Relaxed structures: P-31m SrSb2O6(10-11) on Pca21 HfO2(110)

2 cells of SrSb2O6(10-11) on 2 of HfO2(110), with [1-210] along [001]; the film is strained by +2.9% and −4.7% in the plane and +1.6% along its normal. The learned potential PET-MAD placed the film on the substrate, for up to three pairs of terminations. DFT then relaxed up to 6 Å on each side of the interface, with the rest of the substrate held and the rest of the film rigid, and the same atoms of each slab alone.

The interface (40 Hf, 152 O, 24 Sb and 12 Sr atoms), relaxed in r2SCAN+rVV10:
228
Lattice="5.0371 0 0 0 14.4806 0 0 0 51.84" pbc="T T F"
O 3.401 0.472 6.831
O 1.214 3.314 6.799
O 3.401 7.713 6.831
O 1.214 10.554 6.799
O 3.82 3.242 6.974
O 3.82 10.482 6.974
Hf 0.032 4.904 7.242
Hf 0.032 12.144 7.242
Hf 4.978 1.577 7.276
O 0.848 6.813 7.322
Hf 4.978 8.818 7.276
O 0.848 14.053 7.322
O 3.265 5.319 8.133
O 3.265 12.559 8.133
Hf 2.527 3.36 8.552
Hf 2.541 7.155 8.575
Hf 2.527 10.6 8.552
Hf 2.541 14.396 8.575
O 1.272 1.675 8.9
O 1.272 8.915 8.9
O 3.815 1.631 9.01
O 0.751 4.509 9.002
O 3.815 8.872 9.01
O 0.751 11.749 9.002
O 3.223 3.944 10.423
O 1.259 6.786 10.375
O 3.223 11.184 10.423
O 1.259 14.026 10.375
O 3.778 6.698 10.517
O 3.778 13.939 10.517
Hf 0.021 1.244 10.688
Hf 0.021 8.484 10.688
Hf 5.015 5.037 10.835
Hf 5.015 12.277 10.835
O 0.703 3.073 11.284
O 0.703 10.313 11.284
O 3.213 1.577 11.729
O 3.213 8.817 11.729
Hf 2.522 6.875 12.235
Hf 2.522 14.115 12.235
Hf 2.522 3.377 12.362
Hf 2.522 10.617 12.362
O 1.261 5.201 12.508
O 1.261 12.441 12.508
O 0.694 0.687 12.583
O 3.779 5.086 12.618
O 0.694 7.927 12.583
O 3.779 12.326 12.618
O 1.261 3.036 14.024
O 1.261 10.276 14.024
O 3.213 0.195 14.059
O 3.779 2.921 14.134
O 3.213 7.435 14.059
O 3.779 10.162 14.134
Hf 0.003 4.745 14.28
Hf 0.003 11.985 14.28
Hf 0.003 1.247 14.407
Hf 0.003 8.488 14.407
O 0.694 6.545 14.913
O 0.694 13.785 14.913
O 3.213 5.05 15.346
O 3.213 12.291 15.346
Hf 2.522 3.107 15.852
Hf 2.522 10.348 15.852
Hf 2.522 6.85 15.98
Hf 2.522 14.091 15.98
O 1.261 1.434 16.125
O 1.261 8.674 16.125
O 3.779 1.319 16.235
O 0.694 4.16 16.2
O 3.779 8.559 16.235
O 0.694 11.401 16.2
O 1.261 6.509 17.641
O 1.261 13.749 17.641
O 3.213 3.668 17.676
O 3.213 10.908 17.676
O 3.779 6.394 17.751
O 3.779 13.635 17.751
Hf 0.003 0.978 17.897
Hf 0.003 8.218 17.897
Hf 0.003 4.721 18.024
Hf 0.003 11.961 18.024
O 0.693 10.018 18.534
O 0.695 2.772 18.561
O 3.228 1.28 18.958
O 3.221 8.529 18.957
Hf 2.523 6.611 19.47
Hf 2.507 13.8 19.456
Hf 2.52 3.058 19.599
Hf 2.5 10.314 19.61
O 1.298 4.925 19.651
O 1.239 12.143 19.744
O 3.799 4.743 19.847
O 0.755 7.684 19.841
O 0.756 0.465 19.856
O 3.76 11.999 19.874
O 3.26 14.302 21.244
O 3.392 6.997 21.272
O 3.781 9.812 21.347
O 3.871 2.589 21.376
O 1.398 2.985 21.416
Hf 0.051 4.512 21.413
O 1.274 10.009 21.362
Hf 4.953 11.651 21.579
Hf 5.029 0.908 21.71
Hf 0.047 8.177 21.75
O 0.895 6.198 22.067
O 0.664 13.438 22.121
O 3.167 11.946 22.709
O 3.66 4.735 22.754
Hf 2.731 2.733 23.134
Hf 2.534 9.891 23.102
Hf 2.423 13.831 23.097
O 1.352 1.209 23.165
Hf 2.608 6.491 23.152
O 1.342 8.245 23.344
O 3.807 8.23 23.473
O 0.475 10.984 23.532
O 3.753 0.873 23.561
O 1.57 4.296 23.931
O 1.507 13.276 24.852
O 3.901 3.293 25.09
O 2.343 10.489 25.083
O 2.957 6.266 25.211
Sb 0.663 11.614 25.392
Sb 2.396 4.474 25.703
Sr 0.062 7.534 26.018
O 1.578 2.639 26.057
O 4.822 9.947 26.109
O 4.083 12.397 26.225
Sr 2.697 0.259 26.385
O 0.757 5.112 26.55
Sb 4.97 3.32 26.83
Sb 3.166 10.673 26.861
O 2.393 8.842 27.228
O 1.57 11.764 27.206
O 4.531 1.465 27.355
O 3.389 4.32 27.424
O 1.875 0.405 28.633
O 4.478 7.644 28.597
O 0.722 3.277 28.707
O 3.56 10.531 28.787
Sb 2.862 8.641 29.133
Sb 0.282 1.424 29.191
O 1.947 6.898 29.489
O 4.437 14.125 29.483
Sr 0.44 11.728 29.73
Sr 2.736 4.482 29.798
O 1.252 9.338 30.029
O 3.714 2.089 30.112
Sb 2.843 0.341 30.381
Sb 0.324 7.582 30.381
O 4.74 5.729 30.802
O 2.221 12.969 30.802
O 1.237 1.346 30.929
O 3.755 8.586 30.929
O 1.924 4.576 32.142
O 4.442 11.816 32.142
O 3.457 0.197 32.27
O 0.939 7.437 32.27
Sb 0.32 5.582 32.69
Sb 2.838 12.823 32.69
O 4.448 3.823 33.009
O 1.929 11.063 33.009
Sr 0.322 1.43 33.303
Sr 2.84 8.67 33.303
O 3.751 6.278 33.597
O 1.233 13.518 33.597
Sb 2.843 4.519 33.915
Sb 0.324 11.76 33.915
O 2.221 2.667 34.336
O 4.74 9.907 34.336
O 1.237 5.524 34.463
O 3.755 12.764 34.463
O 4.442 1.514 35.676
O 1.924 8.754 35.676
O 3.457 4.375 35.803
O 0.939 11.615 35.803
Sb 2.838 2.52 36.223
Sb 0.32 9.761 36.223
O 1.929 0.761 36.542
O 4.448 8.001 36.542
Sr 0.322 5.608 36.836
Sr 2.84 12.848 36.836
O 1.233 3.216 37.13
O 3.751 10.456 37.13
Sb 0.324 1.457 37.448
Sb 2.843 8.698 37.448
O 2.221 6.845 37.869
O 4.74 14.085 37.869
O 3.755 2.462 37.996
O 1.237 9.702 37.996
O 4.442 5.692 39.209
O 1.924 12.932 39.209
O 0.939 1.313 39.336
O 3.457 8.553 39.336
Sb 2.838 6.699 39.757
Sb 0.32 13.939 39.757
O 1.929 4.939 40.076
O 4.448 12.179 40.076
Sr 2.877 2.558 40.315
Sr 0.358 9.798 40.315
O 3.742 0.145 40.652
O 1.223 7.386 40.652
Sb 0.327 5.63 40.997
Sb 2.845 12.87 40.997
O 4.711 3.806 41.426
O 2.192 11.047 41.426
O 3.747 6.625 41.546
O 1.229 13.865 41.546
O 1.931 2.606 42.588
O 4.45 9.846 42.588
O 0.968 5.471 42.892
O 3.486 12.711 42.892
Sb 0.357 3.602 43.298
Sb 2.876 10.842 43.298
O 4.535 1.796 43.506
O 2.016 9.036 43.506
Sr 2.978 6.7 43.929
Sr 0.46 13.941 43.929
O 3.759 4.155 44.246
O 1.24 11.395 44.246
Sb 2.823 2.353 44.319
Sb 0.304 9.594 44.319
O 2.431 0.637 44.941
O 4.949 7.877 44.941
O 1.318 3.417 45.011
O 3.837 10.657 45.011

The strained slab of P-31m SrSb2O6(10-11) alone (72 O, 24 Sb and 12 Sr atoms), relaxed in r2SCAN+rVV10:
108
Lattice="5.0371 0 0 0 14.4806 0 0 0 33.6" pbc="T T F"
O 4.349 3.591 6.88
O 3.25 6.364 6.95
O 1.831 10.831 6.88
O 0.732 13.604 6.95
O 1.91 2.862 7.63
Sb 2.852 4.656 7.574
O 4.428 10.102 7.63
Sb 0.333 11.896 7.574
Sr 2.707 0.319 7.949
Sr 0.189 7.56 7.948
O 1.141 5.215 8.379
O 3.66 12.455 8.379
Sb 0.281 3.415 8.583
Sb 2.8 10.655 8.583
O 4.716 1.546 8.982
O 2.198 8.786 8.982
O 3.743 4.406 9.296
O 1.225 11.646 9.297
O 1.929 0.392 10.328
O 4.447 7.633 10.328
O 0.962 3.208 10.449
O 3.481 10.449 10.449
Sb 0.315 1.384 10.877
Sb 2.834 8.625 10.877
O 1.934 6.875 11.216
O 4.452 14.115 11.217
Sr 2.8 4.455 11.565
Sr 0.281 11.695 11.565
O 3.752 2.072 11.795
O 1.233 9.312 11.794
Sb 2.841 0.323 12.112
Sb 0.323 7.563 12.112
O 4.739 5.71 12.533
O 2.22 12.951 12.533
O 1.235 1.327 12.66
O 3.754 8.568 12.66
O 1.922 4.557 13.873
O 4.441 11.798 13.873
O 3.456 0.178 14.001
O 0.938 7.419 14.001
Sb 0.319 5.564 14.421
Sb 2.837 12.804 14.421
O 4.447 3.805 14.74
O 1.928 11.045 14.74
Sr 0.32 1.411 15.034
Sr 2.839 8.652 15.034
O 3.75 6.26 15.328
O 1.232 13.5 15.328
Sb 2.841 4.501 15.646
Sb 0.323 11.741 15.646
O 2.22 2.648 16.066
O 4.739 9.889 16.066
O 1.235 5.505 16.194
O 3.754 12.746 16.194
O 4.441 1.495 17.406
O 1.922 8.736 17.406
O 3.456 4.356 17.534
O 0.938 11.597 17.534
Sb 2.837 2.502 17.954
Sb 0.319 9.742 17.954
O 1.928 0.742 18.273
O 4.447 7.983 18.273
Sr 0.32 5.59 18.567
Sr 2.839 12.83 18.567
O 1.232 3.198 18.861
O 3.75 10.438 18.861
Sb 0.323 1.439 19.179
Sb 2.841 8.679 19.179
O 2.22 6.826 19.6
O 4.739 14.067 19.6
O 3.754 2.443 19.727
O 1.235 9.684 19.727
O 4.441 5.673 20.94
O 1.922 12.914 20.94
O 0.938 1.294 21.067
O 3.456 8.535 21.067
Sb 2.837 6.68 21.487
Sb 0.319 13.92 21.487
O 1.928 4.921 21.806
O 4.447 12.161 21.806
Sr 2.875 2.539 22.046
Sr 0.357 9.779 22.046
O 3.74 0.127 22.383
O 1.222 7.367 22.383
Sb 0.326 5.611 22.728
Sb 2.844 12.851 22.728
O 4.709 3.788 23.157
O 2.191 11.028 23.157
O 3.746 6.607 23.277
O 1.227 13.847 23.277
O 1.93 2.587 24.319
O 4.449 9.827 24.319
O 0.967 5.453 24.623
O 3.485 12.693 24.623
Sb 0.356 3.583 25.029
Sb 2.875 10.824 25.029
O 4.533 1.778 25.237
O 2.015 9.018 25.237
Sr 2.977 6.682 25.66
Sr 0.458 13.922 25.66
Sb 2.822 2.335 26.049
O 3.758 4.136 25.977
Sb 0.303 9.575 26.049
O 1.239 11.377 25.977
O 2.429 0.619 26.672
O 1.317 3.399 26.742
O 4.948 7.859 26.672
O 3.836 10.639 26.742

The interface (40 Hf, 152 O, 24 Sb and 12 Sr atoms), relaxed in r2SCAN+rVV10:
228
Lattice="5.0371 0 0 0 14.4806 0 0 0 51.84" pbc="T T F"
O 2.795 5.448 6.505
O 2.795 12.689 6.505
Hf 2.341 3.586 7.271
Hf 2.341 10.826 7.271
O 1.345 1.646 7.392
O 3.802 1.599 7.39
Hf 2.594 7.216 7.439
O 3.802 8.839 7.39
O 1.345 8.886 7.392
Hf 2.594 14.456 7.439
O 0.573 4.338 7.551
O 0.573 11.579 7.551
O 1.236 6.777 8.892
O 1.236 14.017 8.892
Hf 0.006 1.331 9.015
O 3.14 4.017 8.977
O 3.785 6.713 9.046
Hf 0.006 8.572 9.015
O 3.14 11.258 8.977
O 3.785 13.953 9.046
Hf 0.004 5.002 9.332
Hf 0.004 12.242 9.332
O 0.665 3.06 9.854
O 0.665 10.3 9.854
O 3.188 1.602 10.209
O 3.188 8.843 10.209
Hf 2.492 6.926 10.791
Hf 2.492 14.167 10.791
Hf 2.506 3.368 10.922
Hf 2.506 10.608 10.922
O 1.266 5.207 11.045
O 1.266 12.447 11.045
O 0.689 0.696 11.098
O 3.778 5.075 11.147
O 0.689 7.936 11.098
O 3.778 12.315 11.147
O 3.213 0.195 12.595
O 1.261 3.036 12.56
O 3.213 7.435 12.595
O 1.261 10.276 12.56
O 3.779 2.921 12.67
O 3.779 10.162 12.67
Hf 0.003 4.745 12.816
Hf 0.003 11.985 12.816
Hf 0.003 1.247 12.943
Hf 0.003 8.488 12.943
O 0.694 6.545 13.449
O 0.694 13.785 13.449
O 3.213 5.05 13.882
O 3.213 12.291 13.882
Hf 2.522 3.107 14.388
Hf 2.522 10.348 14.388
Hf 2.522 6.85 14.515
Hf 2.522 14.091 14.515
O 1.261 1.434 14.661
O 0.694 4.16 14.736
O 1.261 8.674 14.661
O 0.694 11.401 14.736
O 3.779 1.319 14.771
O 3.779 8.559 14.771
O 3.213 3.668 16.212
O 1.261 6.509 16.177
O 3.213 10.908 16.212
O 1.261 13.749 16.177
O 3.779 6.394 16.287
O 3.779 13.635 16.287
Hf 0.003 0.978 16.433
Hf 0.003 8.218 16.433
Hf 0.003 4.721 16.56
Hf 0.003 11.961 16.56
O 0.694 2.778 17.067
O 0.694 10.018 17.067
O 3.213 1.283 17.499
O 3.213 8.523 17.499
Hf 2.522 6.581 18.005
Hf 2.522 13.821 18.005
Hf 2.522 3.083 18.133
Hf 2.522 10.323 18.133
O 1.261 4.907 18.278
O 1.261 12.147 18.278
O 0.694 0.393 18.353
O 3.779 4.792 18.389
O 0.694 7.634 18.353
O 3.779 12.032 18.389
O 1.188 2.751 19.715
O 1.231 9.983 19.763
O 3.195 14.353 19.798
O 3.25 7.067 19.851
Hf 0.075 4.425 20.031
O 3.737 9.875 19.991
Hf 0.005 11.705 20.039
Hf 5.005 0.969 20.11
O 3.73 2.752 20.062
Hf 5.016 8.203 20.181
O 0.785 6.293 20.564
O 0.693 13.504 20.649
O 3.371 12.07 21.322
O 3.801 4.854 21.696
Hf 2.442 6.446 21.738
Hf 2.435 10.047 21.708
O 1.258 1.201 21.758
Hf 2.434 13.8 21.837
O 3.779 0.908 21.893
O 1.345 4.248 21.893
O 1.193 8.403 21.9
O 0.716 11.159 21.927
Hf 2.755 2.753 21.991
O 3.735 8.083 22.165
O 4.276 2.87 23.341
O 3.003 10.691 23.43
Hf 0.039 0.772 23.473
Hf 0.138 4.67 23.497
O 1.384 6.418 23.455
Hf 4.592 11.864 23.475
O 1.107 13.501 23.459
O 3.652 13.674 23.616
Hf 0.015 7.879 23.728
O 1.895 2.061 23.9
O 4.045 6.142 24.223
O 0.346 9.863 24.223
O 0.984 4.199 25.294
O 3.153 8.752 25.385
O 0.132 1.26 25.475
O 4.327 11.824 25.625
Sb 1.746 2.48 25.796
Sb 4.62 9.947 26.024
O 0.501 8.002 26.073
Sr 1.97 12.865 26.346
O 2.632 0.765 26.389
O 3.375 3.2 26.634
Sr 4.448 5.526 26.681
O 1.264 10.41 26.912
Sb 2.104 8.626 27.066
Sb 4.261 1.463 27.208
O 0.822 2.547 27.595
O 2.57 6.766 27.575
O 5.002 14.129 27.611
O 3.692 9.627 27.745
O 0.295 5.671 28.931
O 1.322 8.507 28.936
O 2.763 12.95 28.892
O 3.746 1.336 29.103
Sb 1.886 6.696 29.459
Sb 4.383 13.92 29.462
O 2.79 4.932 29.764
O 0.248 12.172 29.798
Sr 1.798 2.52 30.055
Sr 4.474 9.769 30.087
O 0.947 0.134 30.379
O 3.494 7.376 30.364
Sb 4.384 5.623 30.68
Sb 1.866 12.863 30.68
O 5.005 3.77 31.101
O 2.487 11.011 31.101
O 0.953 6.627 31.228
O 3.471 13.868 31.228
O 2.784 2.617 32.441
O 0.266 9.858 32.441
O 3.769 5.479 32.568
O 1.251 12.719 32.568
Sb 4.388 3.624 32.989
Sb 1.87 10.864 32.989
O 0.26 1.864 33.308
O 2.779 9.105 33.308
Sr 1.868 6.712 33.601
Sr 4.387 13.952 33.601
O 0.957 4.32 33.895
O 3.475 11.56 33.895
Sb 1.866 2.561 34.213
Sb 4.384 9.801 34.213
O 2.487 0.708 34.634
O 5.005 7.949 34.634
O 3.471 3.565 34.761
O 0.953 10.806 34.761
O 2.784 6.795 35.974
O 0.266 14.036 35.974
O 1.251 2.416 36.102
O 3.769 9.657 36.102
Sb 1.87 0.562 36.522
Sb 4.388 7.802 36.522
O 0.26 6.043 36.841
O 2.779 13.283 36.841
Sr 4.387 3.65 37.134
Sr 1.868 10.89 37.134
O 3.475 1.257 37.429
O 0.957 8.498 37.429
Sb 1.866 6.739 37.746
Sb 4.384 13.979 37.746
O 2.487 4.886 38.167
O 5.005 12.127 38.167
O 0.953 0.503 38.294
O 3.471 7.743 38.294
O 0.266 3.733 39.507
O 2.784 10.974 39.507
O 1.251 6.595 39.635
O 3.769 13.835 39.635
Sb 1.87 4.74 40.055
Sb 4.388 11.98 40.055
O 2.779 2.98 40.374
O 0.26 10.221 40.374
Sr 1.832 0.599 40.614
Sr 4.35 7.839 40.614
O 3.485 5.427 40.951
O 0.967 12.667 40.951
Sb 4.381 3.671 41.295
Sb 1.863 10.911 41.295
O 5.035 1.848 41.724
O 2.516 9.088 41.724
O 0.961 4.667 41.845
O 3.479 11.907 41.845
O 2.777 0.647 42.886
O 0.258 7.887 42.886
O 3.74 3.513 43.191
O 1.222 10.753 43.191
Sb 4.351 1.643 43.596
Sb 1.832 8.884 43.596
O 2.692 7.078 43.805
O 0.174 14.318 43.805
Sr 1.73 4.742 44.228
Sr 4.248 11.982 44.228
O 0.949 2.196 44.544
O 3.468 9.437 44.544
Sb 1.885 0.395 44.617
Sb 4.404 7.635 44.617
O 4.796 5.919 45.239
O 2.277 13.159 45.239
O 3.39 1.459 45.31
O 0.871 8.699 45.31
